Relaxed structures: In0.8125Al0.1875As0.1875P0.8125/In0.875Ga0.125As0.4375P0.5625 on InP(001)

Each layer is strained to the substrate's lattice, and an alloy is one quasirandom cell.

A superlattice of the two layers (Al4As16Ga2In42P32), relaxed in r2SCAN:
96
Lattice="8.3226 0 0 0 8.3226 0 0 0 35.2057" pbc="T T T"
In 4.213 4.189 0.691
Al 4.221 8.285 0.694
In 8.276 0.001 0.765
In 8.266 4.161 0.772
As 2.214 8.318 2.123
P 6.112 8.316 2.144
As 2.11 4.163 2.218
P 6.206 4.165 2.234
In 2.154 2.055 3.729
In 6.169 2.066 3.653
In 2.147 6.266 3.739
In 6.176 6.254 3.664
P 8.303 2.079 5.045
P 8.303 6.243 5.059
P 4.187 2.086 5.276
P 4.186 6.236 5.278
Al 4.21 0 6.492
In 8.272 0.003 6.484
Al 4.17 4.161 6.538
In 8.319 4.158 6.519
As 2.18 0.001 7.852
P 6.134 0.001 7.858
P 2.196 4.161 7.883
P 6.13 4.161 7.88
In 6.181 2.068 9.333
In 6.181 6.256 9.332
In 2.139 2.101 9.389
In 2.139 6.222 9.388
P 8.301 2.086 10.736
P 8.301 6.238 10.736
P 4.183 1.984 10.913
P 4.184 6.34 10.915
Al 4.212 0.002 12.248
In 8.279 0.001 12.197
In 8.27 4.162 12.198
In 4.204 4.161 12.259
As 2.168 0.005 13.627
P 6.154 0.005 13.634
As 2.057 4.159 13.721
P 6.256 4.16 13.724
In 6.23 6.258 15.142
In 2.075 2.057 15.24
In 6.241 2.068 15.154
In 2.086 6.269 15.227
P 8.294 6.244 16.645
P 4.184 2.092 16.65
P 8.294 2.082 16.668
P 4.185 6.236 16.655
In 4.206 0.006 18.087
In 4.17 4.161 18.128
In 8.27 8.313 18.109
In 8.312 4.176 18.153
As 2.087 0 19.588
P 6.228 0.005 19.605
P 2.101 4.172 19.614
P 6.22 4.162 19.629
In 2.105 2.112 21.106
In 6.215 2.069 21.081
In 2.145 6.224 21.125
In 6.183 6.26 21.073
As 8.319 2.088 22.618
As 8.307 6.234 22.567
P 4.184 6.336 22.649
As 4.162 1.984 22.71
In 4.187 4.228 24.085
In 8.298 4.183 24.146
Ga 4.191 8.242 24.087
In 8.3 8.299 24.133
P 6.127 8.299 25.482
P 6.223 4.174 25.571
As 2.191 8.204 25.566
As 2.1 4.271 25.654
In 2.143 2.055 27.036
In 6.171 2.062 26.957
In 6.223 6.252 27.008
Ga 2.104 6.256 27.085
P 0.085 6.245 28.386
P 4.079 6.234 28.421
P 4.182 2.09 28.517
As 8.298 2.081 28.481
In 4.149 4.189 29.944
In 4.182 8.298 29.901
In 8.299 8.252 29.937
In 0.02 4.235 29.979
P 6.224 4.203 31.417
As 2.092 8.307 31.444
P 6.228 8.283 31.393
P 2.107 4.191 31.467
In 6.226 2.069 32.821
In 2.102 2.114 32.931
In 6.178 6.259 32.92
In 2.158 6.225 32.999
As 8.289 2.088 34.412
As 8.302 6.237 34.426
As 4.202 1.98 34.477
P 4.197 6.338 34.517
